Relaxed structures: Pm-3m Ti3AlN(100) on Immm Rb2PtS2(001)

8 cells of Ti3AlN(100) on 5 of Rb2PtS2(001), with [010] along [110]; the film is strained by −0.9% and −1.2% in the plane and +1.4% along its normal. The learned potential PET-MAD placed the film on the substrate, for up to three pairs of terminations. DFT then relaxed up to 6 Å on each side of the interface, with the rest of the substrate held and the rest of the film rigid, and the same atoms of each slab alone.

The interface (24 Al, 24 N, 25 Pt, 50 Rb, 50 S and 72 Ti atoms), relaxed in r2SCAN+rVV10:
245
Lattice="3.6415 7.2623 0 -14.566 7.2623 0 0 0 50.4" pbc="T T F"
Rb -5.463 3.635 7.111
Rb -1.821 3.635 7.111
Rb 1.82 3.635 7.111
Rb -9.104 10.897 7.111
Rb -5.463 10.897 7.111
S -0.005 1.522 8.772
S -10.932 5.741 8.772
S -7.291 5.741 8.772
S -3.649 5.741 8.772
S -0.008 5.741 8.772
Pt -12.752 7.263 8.774
Pt -9.11 7.263 8.774
Pt -5.469 7.263 8.774
Pt -1.827 7.263 8.774
Pt 1.814 7.263 8.774
S -10.929 8.785 8.772
S -7.288 8.785 8.772
S -3.646 8.785 8.772
S -0.005 8.785 8.772
S -10.932 13.003 8.772
Rb -5.469 3.631 10.729
Rb -1.827 3.631 10.729
Rb 1.814 3.631 10.729
Rb -9.11 10.893 10.729
Rb -5.469 10.893 10.729
Rb 0.001 -0.001 11.807
Rb -10.923 7.261 11.807
Rb -7.282 7.261 11.807
Rb -3.64 7.261 11.807
Rb 0.001 7.261 11.807
S -1.821 2.104 13.707
Pt -7.283 3.631 13.707
Pt -3.641 3.631 13.707
Pt 0 3.631 13.707
S -9.104 5.158 13.707
S -5.462 5.158 13.707
S -1.821 5.158 13.707
S 1.821 5.158 13.707
S -12.745 9.367 13.707
S -9.104 9.367 13.707
S -5.462 9.367 13.707
S -1.821 9.367 13.707
Pt -10.924 10.893 13.707
Pt -7.283 10.893 13.707
S -9.104 12.42 13.707
Rb 0 0 15.585
Rb -10.925 7.262 15.585
Rb -7.283 7.262 15.585
Rb -3.641 7.262 15.585
Rb 0 7.262 15.585
Rb -5.462 3.631 16.725
Rb -1.821 3.631 16.725
Rb 1.821 3.631 16.725
Rb -9.104 10.893 16.725
Rb -5.462 10.893 16.725
S 0 1.527 18.603
S -10.924 5.736 18.603
S -7.283 5.736 18.603
S -3.641 5.736 18.603
S 0 5.736 18.603
Pt -12.745 7.262 18.603
Pt -9.104 7.262 18.603
Pt -5.462 7.262 18.603
Pt -1.821 7.262 18.603
Pt 1.821 7.262 18.603
S -10.924 8.789 18.603
S -7.283 8.789 18.603
S -3.641 8.789 18.603
S 0 8.789 18.603
S -10.924 12.998 18.603
Rb -5.462 3.631 20.481
Rb -1.821 3.631 20.481
Rb 1.821 3.631 20.481
Rb -9.104 10.893 20.481
Rb -5.462 10.893 20.481
Rb 0 0 21.621
Rb -10.925 7.262 21.621
Rb -7.283 7.262 21.621
Rb -3.641 7.262 21.621
Rb 0 7.262 21.621
S -1.821 2.104 23.499
Pt -7.283 3.631 23.499
Pt -3.641 3.631 23.499
Pt 0 3.631 23.499
S -9.104 5.158 23.499
S -5.462 5.158 23.499
S -1.821 5.158 23.499
S 1.821 5.158 23.499
S -12.745 9.367 23.499
S -9.104 9.367 23.499
S -5.462 9.367 23.499
S -1.821 9.367 23.499
Pt -10.924 10.893 23.499
Pt -7.283 10.893 23.499
S -9.104 12.42 23.499
Rb -7.278 7.26 25.339
Rb -3.643 7.261 25.342
Rb 0.004 0.009 25.396
Rb -10.926 7.256 25.396
Rb 0.01 7.264 25.391
Rb -5.45 3.623 26.474
Rb -1.794 3.633 26.501
Rb -12.735 10.897 26.511
Rb -9.114 10.903 26.499
Rb -5.462 10.913 26.474
S -7.281 5.761 28.333
S -3.623 5.765 28.315
Pt -5.451 7.267 28.339
S -7.277 8.772 28.302
S -3.612 8.764 28.324
S 0.021 1.516 28.425
S 0.032 5.759 28.398
Pt -12.736 7.258 28.437
Pt -9.093 7.266 28.384
Pt -1.794 7.262 28.384
Pt 1.84 7.273 28.436
S -10.92 8.767 28.404
S 0.015 8.78 28.443
S -10.914 13.015 28.413
S -10.908 5.753 28.457
Rb -5.47 3.762 30.023
Rb -5.423 10.755 30.014
Rb -1.82 3.708 30.064
Rb -9.065 10.843 30.078
Rb -12.711 10.886 30.163
N -2.507 3.663 33.026
N -6.146 5.461 33.008
N -9.795 7.305 33.037
N -0.706 7.283 33.042
N -13.434 9.135 33.019
N -4.353 9.123 33.01
N -7.996 10.922 33.009
N -11.632 12.716 33.021
Ti -14.355 7.294 33.125
Ti -3.437 1.847 33.194
Ti -10.707 5.475 33.18
Ti -7.073 3.66 33.345
Ti -7.969 6.39 33.3
Ti 1.111 6.368 33.299
Ti -11.613 8.214 33.303
Ti -2.53 8.198 33.327
Ti -0.676 2.765 33.39
Ti -4.337 4.582 33.411
Ti -5.248 7.292 33.385
Ti -6.168 10 33.404
Ti -9.823 11.824 33.399
Ti -1.599 5.47 33.459
Ti -8.904 9.119 33.461
Ti -12.529 10.924 33.533
Al -1.607 0.93 35.188
Al -5.257 2.745 35.227
Al -8.887 4.58 35.217
Al -12.53 6.393 35.186
Ti -2.577 3.534 35.258
Al 0.214 4.584 35.287
Ti -6.194 5.453 35.252
Al -3.424 6.397 35.258
Ti -9.864 7.171 35.255
Ti -0.626 7.404 35.257
Al -7.081 8.188 35.252
Ti -13.51 8.955 35.253
Ti -4.322 9.139 35.254
Al -10.711 10.001 35.287
Ti -7.911 11.053 35.253
Ti -11.562 12.894 35.253
Ti -12.521 10.919 37.227
Ti -0.719 2.702 37.319
N -2.512 3.668 37.326
Ti -4.343 4.559 37.316
N -6.161 5.474 37.327
Ti -1.587 5.47 37.257
Ti -7.975 6.397 37.333
Ti 1.148 6.433 37.333
N -9.8 7.294 37.329
Ti -5.241 7.288 37.297
N -0.698 7.292 37.329
Ti -11.657 8.127 37.325
Ti -2.514 8.209 37.326
N -13.436 9.115 37.327
Ti -8.928 9.124 37.252
N -4.339 9.113 37.328
Ti -6.168 10.003 37.32
N -7.986 10.917 37.325
Ti -9.766 11.903 37.311
N -11.625 12.733 37.327
Ti -3.438 1.854 37.405
Ti -7.083 3.668 37.373
Ti -10.675 5.456 37.403
Ti -14.364 7.299 37.407
Al -1.608 0.939 39.392
Al -5.25 2.755 39.392
Ti -2.517 3.659 39.416
Al -8.891 4.57 39.392
Al 0.212 4.57 39.392
Ti -6.158 5.474 39.416
Al -12.533 6.386 39.392
Al -3.429 6.386 39.392
Ti -9.799 7.29 39.416
Ti -0.696 7.29 39.416
Al -7.071 8.201 39.392
Ti -13.441 9.105 39.416
Ti -4.337 9.105 39.416
Al -10.712 10.017 39.392
Ti -7.979 10.921 39.416
Ti -11.62 12.737 39.416
Ti -3.43 1.845 41.481
Ti -0.702 2.753 41.481
Ti -7.071 3.66 41.481
N -2.521 3.662 41.486
Ti -4.344 4.568 41.481
Ti -10.713 5.476 41.481
N -6.163 5.478 41.486
Ti -1.609 5.476 41.481
Ti -7.985 6.384 41.481
Ti 1.119 6.384 41.481
Ti -14.354 7.292 41.481
N -9.804 7.293 41.486
Ti -5.25 7.292 41.481
N -0.7 7.293 41.486
Ti -11.627 8.199 41.481
Ti -2.523 8.199 41.481
N -13.446 9.109 41.486
Ti -8.892 9.107 41.481
N -4.342 9.109 41.486
Ti -6.164 10.015 41.481
Ti -12.533 10.923 41.481
N -7.983 10.924 41.486
Ti -9.806 11.831 41.481
N -11.625 12.74 41.486
Al -1.608 0.938 43.464
Al -5.25 2.753 43.464
Ti -2.521 3.659 43.518
Al -8.891 4.569 43.464
Al 0.212 4.569 43.464
Ti -6.162 5.474 43.518
Al -12.533 6.385 43.464
Al -3.429 6.385 43.464
Ti -9.804 7.29 43.518
Ti -0.7 7.29 43.518
Al -7.071 8.2 43.464
Ti -13.445 9.105 43.518
Ti -4.341 9.105 43.518
Al -10.712 10.016 43.464
Ti -7.983 10.921 43.518
Ti -11.624 12.736 43.518

The strained slab of Pm-3m Ti3AlN(100) alone (24 Al, 24 N and 72 Ti atoms), relaxed in r2SCAN+rVV10:
120
Lattice="3.6415 7.2623 0 -14.566 7.2623 0 0 0 24" pbc="T T F"
N -2.494 3.662 6.739
N -6.135 5.477 6.738
N -9.777 7.293 6.738
N -0.673 7.293 6.738
N -13.418 9.109 6.738
N -4.314 9.108 6.738
N -7.956 10.924 6.738
N -11.598 12.739 6.738
Ti -3.406 1.847 7.038
Ti -7.046 3.662 7.042
Ti -10.687 5.477 7.041
Ti -1.583 5.477 7.048
Ti -14.328 7.293 7.037
Ti -5.225 7.293 7.043
Ti -8.868 9.109 7.044
Ti -12.509 10.925 7.048
Ti -0.673 2.754 7.057
Ti -4.314 4.571 7.059
Ti -7.956 6.387 7.057
Ti 1.148 6.387 7.057
Ti -11.597 8.202 7.058
Ti -2.494 8.201 7.06
Ti -6.135 10.017 7.057
Ti -9.777 11.832 7.059
Al -1.584 0.939 8.946
Al -5.226 2.755 8.947
Al -8.866 4.57 8.947
Al 0.238 4.57 8.949
Al -12.507 6.386 8.947
Al -3.404 6.385 8.949
Al -7.046 8.202 8.947
Al -10.688 10.017 8.949
Ti -2.495 3.657 8.972
Ti -6.136 5.48 8.973
Ti -9.776 7.293 8.972
Ti -0.67 7.298 8.973
Ti -13.422 9.104 8.973
Ti -4.316 9.109 8.972
Ti -7.955 10.925 8.972
Ti -11.595 12.747 8.972
Ti -0.675 2.749 11.048
N -2.494 3.663 11.05
Ti -4.314 4.572 11.046
Ti -7.955 6.387 11.048
Ti 1.151 6.392 11.048
N -9.777 7.294 11.05
Ti -11.597 8.202 11.047
Ti -2.494 8.2 11.047
N -4.314 9.11 11.05
Ti -6.135 10.016 11.048
N -7.956 10.925 11.05
Ti -9.776 11.832 11.047
N -11.598 12.74 11.05
Ti -3.406 1.848 11.056
Ti -7.045 3.663 11.054
Ti -10.685 5.477 11.054
N -6.135 5.478 11.05
Ti -1.578 5.476 11.051
Ti -14.324 7.292 11.056
Ti -5.224 7.293 11.053
N -0.673 7.294 11.05
N -13.418 9.11 11.05
Ti -8.866 9.109 11.053
Ti -12.51 10.926 11.051
Al -1.584 0.941 13.112
Al -5.225 2.756 13.112
Ti -2.492 3.66 13.136
Al -8.867 4.572 13.112
Al 0.237 4.572 13.112
Ti -6.133 5.476 13.136
Al -12.508 6.387 13.112
Al -3.404 6.387 13.112
Ti -9.775 7.291 13.136
Ti -0.671 7.291 13.136
Al -7.046 8.203 13.112
Ti -13.416 9.107 13.136
Ti -4.312 9.107 13.136
Al -10.688 10.018 13.112
Ti -7.954 10.923 13.136
Ti -11.595 12.738 13.136
Ti -3.405 1.847 15.201
Ti -0.677 2.754 15.201
Ti -7.046 3.662 15.201
N -2.497 3.664 15.206
Ti -4.319 4.57 15.201
Ti -10.688 5.478 15.201
N -6.138 5.479 15.206
Ti -1.584 5.478 15.201
Ti -7.96 6.385 15.201
Ti 1.143 6.385 15.201
Ti -14.329 7.293 15.201
N -9.78 7.295 15.206
Ti -5.226 7.293 15.201
N -0.676 7.295 15.206
Ti -11.602 8.201 15.201
Ti -2.498 8.201 15.201
N -13.421 9.11 15.206
Ti -8.867 9.109 15.201
N -4.317 9.11 15.206
Ti -6.14 10.016 15.201
Ti -12.509 10.924 15.201
N -7.959 10.926 15.206
Ti -9.781 11.832 15.201
N -11.6 12.742 15.206
Al -1.584 0.94 17.184
Al -5.225 2.755 17.184
Ti -2.496 3.66 17.238
Al -8.867 4.571 17.184
Al 0.237 4.571 17.184
Ti -6.138 5.476 17.238
Al -12.508 6.386 17.184
Al -3.404 6.386 17.184
Ti -9.779 7.291 17.238
Ti -0.675 7.291 17.238
Al -7.046 8.202 17.184
Ti -13.421 9.107 17.238
Ti -4.317 9.107 17.238
Al -10.687 10.017 17.184
Ti -7.958 10.922 17.238
Ti -11.6 12.738 17.238

The interface (24 Al, 24 N, 25 Pt, 50 Rb, 50 S and 72 Ti atoms), relaxed in r2SCAN+rVV10:
245
Lattice="3.6415 7.2623 0 -14.566 7.2623 0 0 0 50.4" pbc="T T F"
Rb -5.463 3.635 6.682
Rb -1.821 3.635 6.682
Rb 1.82 3.635 6.682
Rb -9.104 10.897 6.682
Rb -5.463 10.897 6.682
S -0.005 1.522 8.344
S -10.932 5.741 8.344
S -7.291 5.741 8.344
S -3.649 5.741 8.344
S -0.008 5.741 8.344
Pt -12.752 7.263 8.345
Pt -9.11 7.263 8.345
Pt -5.469 7.263 8.345
Pt -1.827 7.263 8.345
Pt 1.814 7.263 8.345
S -10.929 8.785 8.344
S -7.288 8.785 8.344
S -3.646 8.785 8.344
S -0.005 8.785 8.344
S -10.932 13.003 8.344
Rb -5.469 3.631 10.3
Rb -1.827 3.631 10.3
Rb 1.814 3.631 10.3
Rb -9.11 10.893 10.3
Rb -5.469 10.893 10.3
Rb 0.001 -0.001 11.379
Rb -10.923 7.261 11.379
Rb -7.282 7.261 11.379
Rb -3.64 7.261 11.379
Rb 0.001 7.261 11.379
S -1.821 2.104 13.279
Pt -7.283 3.631 13.279
Pt -3.641 3.631 13.279
Pt 0 3.631 13.279
S -9.104 5.158 13.279
S -5.462 5.158 13.279
S -1.821 5.158 13.279
S 1.821 5.158 13.279
S -12.745 9.367 13.279
S -9.104 9.367 13.279
S -5.462 9.367 13.279
S -1.821 9.367 13.279
Pt -10.924 10.893 13.279
Pt -7.283 10.893 13.279
S -9.104 12.42 13.279
Rb 0 0 15.156
Rb -10.925 7.262 15.156
Rb -7.283 7.262 15.156
Rb -3.641 7.262 15.156
Rb 0 7.262 15.156
Rb -5.462 3.631 16.297
Rb -1.821 3.631 16.297
Rb 1.821 3.631 16.297
Rb -9.104 10.893 16.297
Rb -5.462 10.893 16.297
S 0 1.527 18.175
S -10.924 5.736 18.175
S -7.283 5.736 18.175
S -3.641 5.736 18.175
S 0 5.736 18.175
Pt -12.745 7.262 18.175
Pt -9.104 7.262 18.175
Pt -5.462 7.262 18.175
Pt -1.821 7.262 18.175
Pt 1.821 7.262 18.175
S -10.924 8.789 18.175
S -7.283 8.789 18.175
S -3.641 8.789 18.175
S 0 8.789 18.175
S -10.924 12.998 18.175
Rb -5.462 3.631 20.052
Rb -1.821 3.631 20.052
Rb 1.821 3.631 20.052
Rb -9.104 10.893 20.052
Rb -5.462 10.893 20.052
Rb 0 0 21.193
Rb -10.925 7.262 21.193
Rb -7.283 7.262 21.193
Rb -3.641 7.262 21.193
Rb 0 7.262 21.193
S -1.821 2.104 23.07
Pt -7.283 3.631 23.07
Pt -3.641 3.631 23.07
Pt 0 3.631 23.07
S -9.104 5.158 23.07
S -5.462 5.158 23.07
S -1.821 5.158 23.07
S 1.821 5.158 23.07
S -12.745 9.367 23.07
S -9.104 9.367 23.07
S -5.462 9.367 23.07
S -1.821 9.367 23.07
Pt -10.924 10.893 23.07
Pt -7.283 10.893 23.07
S -9.104 12.42 23.07
Rb -10.924 7.263 24.946
Rb -7.282 7.263 24.945
Rb 0 7.262 24.947
Rb 3.641 7.26 24.945
Rb -3.641 7.263 24.951
Rb -5.463 3.633 26.069
Rb -1.823 3.634 26.07
Rb 1.819 3.632 26.066
Rb -9.103 10.895 26.065
Rb -5.462 10.893 26.069
S -0.004 1.504 27.94
S -10.921 5.757 27.945
S -7.285 5.754 27.942
S -7.278 8.771 27.948
S -0.001 8.772 27.948
S -3.64 5.755 27.964
S -0.007 5.758 27.952
Pt -12.747 7.261 27.959
Pt -9.102 7.266 27.96
Pt -5.463 7.261 27.963
Pt -1.823 7.266 27.963
Pt 1.818 7.261 27.966
S -10.928 8.77 27.956
S -3.644 8.773 27.959
S -10.927 13.016 27.955
Rb -5.46 3.645 29.716
Rb -1.833 3.613 29.729
Rb 1.804 3.636 29.691
Rb -9.093 10.885 29.681
Rb -5.448 10.898 29.74
Ti -7.98 7.369 33.24
Ti 1.123 7.363 33.233
Al 0.217 1.037 33.254
Al -3.429 2.839 33.268
Ti -0.683 3.738 33.298
Al -7.079 4.622 33.267
Al 2.039 4.629 33.294
Ti -4.329 5.538 33.256
Al -10.712 6.433 33.259
Al -1.604 6.436 33.261
Al -5.254 8.294 33.264
Ti -11.618 9.195 33.269
Ti -2.533 9.187 33.264
Al -8.886 10.097 33.303
Ti -6.171 10.989 33.304
Ti -9.798 12.796 33.266
Ti -1.613 1.92 35.324
Ti 1.127 2.825 35.347
Ti -5.25 3.732 35.33
N -0.698 3.736 35.307
Ti -2.524 4.641 35.336
Ti -8.885 5.546 35.328
N -4.343 5.552 35.282
Ti 0.219 5.55 35.333
Ti -6.164 6.454 35.299
Ti 2.944 6.464 35.305
Ti -12.532 7.365 35.307
N -7.98 7.361 35.273
Ti -3.429 7.363 35.309
N 1.124 7.366 35.269
Ti -9.798 8.267 35.313
Ti -0.693 8.272 35.301
N -11.618 9.176 35.291
Ti -7.073 9.177 35.342
N -2.515 9.174 35.287
Ti -4.334 10.086 35.345
Ti -10.711 10.996 35.35
N -6.159 10.993 35.311
N -9.803 12.816 35.289
Ti -7.983 11.904 35.35
Al 0.211 1.009 37.37
Al -3.431 2.824 37.37
Ti -0.703 3.732 37.379
Al -7.065 4.641 37.371
Al 2.036 4.644 37.373
Ti -4.341 5.554 37.368
Al -10.709 6.457 37.371
Al -1.606 6.458 37.369
Ti -7.978 7.357 37.366
Ti 1.123 7.369 37.364
Al -5.249 8.268 37.371
Ti -11.624 9.167 37.373
Ti -2.513 9.172 37.37
Al -8.892 10.085 37.375
Ti -6.153 10.997 37.382
Ti -9.802 12.827 37.372
Ti -1.607 1.917 39.459
Ti 1.124 2.826 39.46
Ti -5.248 3.733 39.459
N -0.696 3.732 39.451
Ti -2.517 4.641 39.46
Ti -8.889 5.548 39.459
N -4.338 5.548 39.451
Ti 0.214 5.548 39.459
Ti -6.159 6.457 39.46
Ti 2.945 6.457 39.46
Ti -12.531 7.364 39.459
N -7.979 7.364 39.451
Ti -3.427 7.364 39.459
N 1.125 7.364 39.451
Ti -9.8 8.272 39.46
Ti -0.697 8.272 39.46
N -11.621 9.179 39.451
Ti -7.069 9.18 39.459
N -2.517 9.179 39.451
Ti -4.338 10.088 39.46
Ti -10.71 10.995 39.459
N -6.158 10.995 39.451
Ti -7.979 11.903 39.46
N -9.8 12.81 39.451
Al 0.217 1.012 41.538
Al -3.424 2.828 41.538
Ti -0.693 3.735 41.532
Al -7.066 4.644 41.538
Al 2.038 4.644 41.538
Ti -4.335 5.55 41.532
Al -10.707 6.459 41.538
Al -1.604 6.459 41.538
Ti -7.976 7.366 41.532
Ti 1.127 7.366 41.532
Al -5.245 8.275 41.538
Ti -11.618 9.182 41.532
Ti -2.514 9.182 41.532
Al -8.887 10.09 41.538
Ti -6.156 10.997 41.532
Ti -9.797 12.813 41.532
Ti -1.607 1.917 43.421
Ti 1.129 2.827 43.421
Ti -5.248 3.733 43.421
Ti -2.513 4.643 43.421
Ti -8.889 5.548 43.421
Ti 0.214 5.548 43.421
Ti -6.154 6.458 43.421
Ti 2.949 6.458 43.421
Ti -12.531 7.364 43.421
Ti -3.427 7.364 43.421
Ti -9.796 8.274 43.421
Ti -0.692 8.274 43.421
Ti -7.069 9.18 43.421
Ti -4.334 10.089 43.421
Ti -10.71 10.995 43.421
Ti -7.975 11.905 43.421
N -0.693 3.732 43.76
N -4.335 5.547 43.76
N -7.976 7.363 43.76
N 1.127 7.363 43.76
N -11.618 9.178 43.76
N -2.514 9.178 43.76
N -6.155 10.994 43.76
N -9.797 12.809 43.76

The strained slab of Pm-3m Ti3AlN(100) alone (24 Al, 24 N and 72 Ti atoms), relaxed in r2SCAN+rVV10:
120
Lattice="3.6415 7.2623 0 -14.566 7.2623 0 0 0 24" pbc="T T F"
Ti -0.697 3.733 6.744
Ti -4.338 5.548 6.744
Ti -7.98 7.364 6.744
Ti 1.124 7.363 6.744
Ti -11.621 9.179 6.744
Ti -2.518 9.179 6.744
Ti -6.159 10.995 6.744
Ti -9.801 12.81 6.743
Al 0.213 1.009 6.769
Al -3.428 2.825 6.769
Al -7.069 4.64 6.769
Al 2.034 4.64 6.769
Al -10.711 6.456 6.769
Al -1.607 6.456 6.769
Al -5.249 8.271 6.769
Al -8.89 10.087 6.769
Ti -1.607 1.917 8.812
Ti 1.124 2.825 8.81
Ti -5.249 3.732 8.812
N -0.697 3.732 8.765
Ti -2.518 4.64 8.81
Ti -8.89 5.548 8.812
N -4.338 5.548 8.765
Ti 0.213 5.548 8.812
Ti -6.159 6.456 8.81
Ti 2.944 6.456 8.81
Ti -12.532 7.364 8.812
N -7.98 7.363 8.765
Ti -3.428 7.363 8.812
N 1.124 7.363 8.765
Ti -9.801 8.271 8.81
Ti -0.697 8.272 8.81
N -11.621 9.179 8.765
Ti -7.07 9.179 8.812
N -2.518 9.179 8.765
Ti -4.339 10.086 8.81
Ti -10.711 10.995 8.812
N -6.159 10.995 8.765
Ti -7.98 11.903 8.81
N -9.801 12.81 8.765
Al 0.213 1.009 10.852
Al -3.428 2.825 10.852
Ti -0.697 3.732 10.851
Al -7.069 4.64 10.852
Al 2.034 4.64 10.852
Ti -4.338 5.548 10.851
Al -10.711 6.456 10.852
Al -1.607 6.456 10.852
Ti -7.98 7.364 10.851
Ti 1.124 7.364 10.851
Al -5.249 8.271 10.852
Ti -11.622 9.179 10.851
Ti -2.518 9.179 10.851
Al -8.89 10.087 10.852
Ti -6.159 10.995 10.851
Ti -9.801 12.811 10.85
Ti -1.607 1.916 12.939
Ti 1.124 2.825 12.94
Ti -5.248 3.732 12.939
N -0.696 3.732 12.931
Ti -2.517 4.641 12.94
Ti -8.89 5.548 12.939
N -4.338 5.547 12.931
Ti 0.214 5.548 12.939
Ti -6.159 6.456 12.94
Ti 2.945 6.456 12.94
Ti -12.531 7.363 12.939
N -7.979 7.363 12.931
Ti -3.428 7.363 12.939
N 1.124 7.363 12.931
Ti -9.8 8.272 12.94
Ti -0.697 8.272 12.94
N -11.621 9.178 12.931
Ti -7.069 9.179 12.939
N -2.517 9.178 12.931
Ti -4.338 10.087 12.94
Ti -10.71 10.994 12.939
N -6.159 10.994 12.931
Ti -7.98 11.903 12.94
N -9.8 12.809 12.931
Al 0.217 1.012 15.018
Al -3.425 2.827 15.018
Ti -0.694 3.734 15.012
Al -7.066 4.643 15.018
Al 2.038 4.643 15.018
Ti -4.335 5.55 15.012
Al -10.708 6.458 15.018
Al -1.604 6.458 15.018
Ti -7.977 7.365 15.012
Ti 1.127 7.365 15.012
Al -5.245 8.274 15.018
Ti -11.618 9.181 15.012
Ti -2.514 9.181 15.012
Al -8.887 10.09 15.018
Ti -6.156 10.996 15.012
Ti -9.797 12.812 15.012
Ti -1.607 1.917 16.901
Ti 1.128 2.826 16.901
Ti -5.248 3.732 16.901
Ti -2.513 4.642 16.901
Ti -8.89 5.548 16.901
Ti 0.214 5.548 16.901
Ti -6.155 6.457 16.901
Ti 2.949 6.457 16.901
Ti -12.531 7.363 16.901
Ti -3.427 7.363 16.901
Ti -9.796 8.273 16.901
Ti -0.692 8.273 16.901
Ti -7.069 9.179 16.901
Ti -4.334 10.089 16.901
Ti -10.71 10.994 16.901
Ti -7.975 11.904 16.901
N -0.693 3.731 17.24
N -4.335 5.546 17.24
N -7.976 7.362 17.24
N 1.127 7.362 17.24
N -11.618 9.178 17.24
N -2.514 9.178 17.24
N -6.156 10.993 17.24
N -9.797 12.809 17.24
